Relaxed structures from a DFT study of cleavage through a sheet of interstitial H in the (110) plane of InP (F-43m); 4.05 H per nm² or 1 per primitive cell of the plane, neutral cell, cut between atomic planes 2.09 Å apart, with In and P outermost on both sides

They can include metastable forms, forms that only their symmetry keeps from distorting, and reference structures, such as a clean host or a free molecule. Many lattices were held, and may come from another functional. Learned potentials proposed many of the starting structures, and made any amorphous part.

A slab (1 H, 7 In and 7 P atoms), relaxed in r2SCAN with the first 2 atoms held:
15
Lattice="4.1764 0 0 0 5.9063 0 0 0 25" pbc="T T F"
In 4.172 0 12.515
P 2.084 1.477 12.515
P 4.172 4.608 6.03
In 2.084 3.372 6.685
In 4.172 0.002 8.246
P 2.084 1.478 8.354
P 4.172 4.46 10.401
In 2.084 2.973 10.451
In 2.084 2.949 14.614
P 4.172 4.424 14.603
In 4.172 0.015 16.662
P 2.084 1.48 16.721
P 4.172 4.323 18.689
In 2.084 2.808 18.945
H 4.172 5.17 19.823

A slab (1 H, 7 In and 7 P atoms), relaxed in r2SCAN with the first 2 atoms held:
15
Lattice="4.1764 0 0 0 5.9063 0 0 0 25" pbc="T T F"
In 0 0 12.515
P 2.088 1.477 12.515
P 4.161 4.609 6.034
In 2.073 3.375 6.691
In 4.164 0.006 8.249
P 2.076 1.481 8.36
P 4.167 4.461 10.4
In 2.079 2.977 10.457
In 2.099 2.906 14.644
P 0.01 4.391 14.567
In 0.015 5.801 16.652
P 2.092 1.56 16.809
In 4.104 2.386 18.633
P 4.087 5.067 19.088
H 1.326 5.005 19.237

A slab (1 H, 7 In and 7 P atoms), relaxed in r2SCAN with the first 2 atoms held:
15
Lattice="4.1764 0 0 0 5.9063 0 0 0 25" pbc="T T F"
In 0 0 12.515
P 2.088 1.477 12.515
P 4.148 4.601 6.026
In 2.059 3.365 6.682
In 4.153 5.903 8.243
P 2.065 1.474 8.354
P 4.163 4.46 10.399
In 2.075 2.973 10.45
In 2.101 2.95 14.622
P 0.013 4.424 14.594
In 0.023 0.052 16.632
P 2.11 1.489 16.74
H 0.023 3.371 17.577
P 0.025 4.312 18.652
In 2.114 2.804 19.041

A slab (1 H, 7 In and 7 P atoms), relaxed in r2SCAN with the first 2 atoms held:
15
Lattice="4.1764 0 0 0 5.9063 0 0 0 25" pbc="T T F"
In 0 0 12.515
P 2.088 1.477 12.515
P 0 4.596 6.033
In 2.088 3.359 6.687
In 0 5.898 8.248
P 2.088 1.469 8.359
P 0 4.454 10.405
In 2.088 2.969 10.452
In 2.088 2.948 14.607
P 0 4.445 14.617
In 0 0.051 16.713
P 2.088 1.615 16.832
In 2.088 3.956 17.964
P 0 4.332 19.38
H 0 5.726 19.652

A slab (1 H, 7 In and 7 P atoms, net moment 1 μB), relaxed in r2SCAN with the first 2 atoms held:
15
Lattice="4.1764 0 0 0 5.9063 0 0 0 25" pbc="T T F"
In 0 0 12.515
P 2.088 1.477 12.515
P 0.008 4.606 6.028
In 2.097 3.373 6.689
In 0.006 0.003 8.245
P 2.094 1.479 8.357
P 0.002 4.462 10.397
In 2.091 2.977 10.455
In 2.086 2.945 14.625
P 4.174 4.421 14.588
In 4.17 0.047 16.631
P 2.082 1.483 16.743
H 4.169 3.354 17.514
P 4.168 4.266 18.61
In 2.08 2.788 19.04

A slab (1 H, 7 In and 7 P atoms, net moment 1 μB), relaxed in r2SCAN with the first 2 atoms held:
15
Lattice="4.1764 0 0 0 5.9063 0 0 0 25" pbc="T T F"
In 4.172 0 12.515
P 2.084 1.477 12.515
P 4.158 4.59 6.029
In 2.07 3.353 6.685
In 4.166 5.893 8.245
P 2.078 1.463 8.356
In 2.083 2.966 10.45
P 4.171 4.453 10.402
In 2.085 2.959 14.61
P 4.174 4.435 14.603
In 4.171 0.042 16.659
P 2.083 1.505 16.72
P 4.162 4.346 18.675
In 2.073 2.842 18.942
H 4.169 5.184 19.815

A periodic cell of the crystal with a sheet of the guest (1 H, 7 In and 7 P atoms), relaxed in r2SCAN with its height free:
15
Lattice="4.1764 0 0 0 5.9063 0 -2.0882 -2.9532 15.1845" pbc="T T T"
H -0.009 5.01 0.271
In 2.08 2.725 1.1
P -0.009 4.131 1.478
P 2.08 1.36 3.265
In -0.009 -0.1 3.429
In 2.08 2.894 5.363
P -0.009 4.368 5.506
P 2.08 1.489 7.495
In -0.009 0.013 7.57
In 2.08 3.031 9.562
P -0.009 -1.398 9.696
P 2.08 1.618 11.682
In -0.009 0.152 11.76
In 2.08 3.192 13.694
P -0.009 -1.26 13.925

A periodic cell of the crystal with a sheet of the guest (1 H, 7 In and 7 P atoms), relaxed in r2SCAN with its height free:
15
Lattice="4.1764 0 0 0 5.9063 0 -2.0882 -2.9532 14.8419" pbc="T T T"
P -0.038 4.24 0.789
In 2.05 2.829 1.218
In -0.038 -0.076 3.269
P 2.05 1.434 3.31
In 2.05 2.938 5.407
P -0.038 4.407 5.413
In -0.038 -0.006 7.504
P 2.05 1.469 7.49
P -0.038 -1.462 9.614
In 2.05 2.967 9.565
In -0.038 0.029 11.708
P 2.05 1.5 11.658
In 2.05 3.04 13.694
P -0.038 -1.436 13.829
H 2.05 0.457 14.424

A periodic cell of the crystal with a sheet of the guest (1 H, 7 In and 7 P atoms, net moment 0.9 μB), relaxed in r2SCAN with its height free:
15
Lattice="4.1764 0 0 0 5.9063 0 -2.0882 -2.9532 15.1823" pbc="T T T"
H -0.009 4.972 0.294
In 2.08 2.716 1.093
P -0.009 4.107 1.506
P 2.08 1.344 3.265
In -0.009 -0.11 3.436
In 2.08 2.889 5.355
P -0.009 4.363 5.511
P 2.08 1.493 7.489
In -0.009 0.019 7.567
In 2.08 3.049 9.546
P -0.009 -1.383 9.692
P 2.08 1.641 11.662
In -0.009 0.183 11.758
In 2.08 3.184 13.701
P -0.009 -1.243 13.905

A periodic cell of the crystal with a sheet of the guest (1 H, 7 In and 7 P atoms, net moment 0.9 μB), relaxed in r2SCAN with its height free:
15
Lattice="4.1764 0 0 0 5.9063 0 -2.0882 -2.9532 14.898" pbc="T T T"
P -0.038 4.183 0.719
In 2.05 2.811 1.216
In -0.038 -0.03 3.308
P 2.05 1.484 3.357
In 2.05 2.986 5.448
P -0.038 4.455 5.458
P 2.05 1.491 7.523
In -0.038 0.016 7.559
In 2.05 2.968 9.605
P -0.038 -1.461 9.66
P 2.05 1.483 11.689
In -0.038 0.009 11.765
In 2.05 3.012 13.727
P -0.038 -1.473 13.884
H 2.05 0.398 14.423

A periodic cell of the crystal with a sheet of the guest (1 H, 7 In and 7 P atoms), relaxed in r2SCAN with its height free:
15
Lattice="4.1764 0 0 0 5.9063 0 -2.0882 -2.9532 14.8789" pbc="T T T"
In 2.201 2.77 0.976
P 0.441 4.707 0.976
H 1.572 5.601 0.976
In -0.137 -0.025 3.228
P 1.964 1.453 3.184
In 1.974 2.92 5.274
P -0.119 4.389 5.291
In -0.124 -0.029 7.377
P 1.965 1.445 7.366
P -0.123 -1.508 9.465
In 1.965 2.924 9.455
P 1.969 1.436 11.54
In -0.115 -0.033 11.557
P -0.125 -1.5 13.647
In 1.951 2.928 13.603
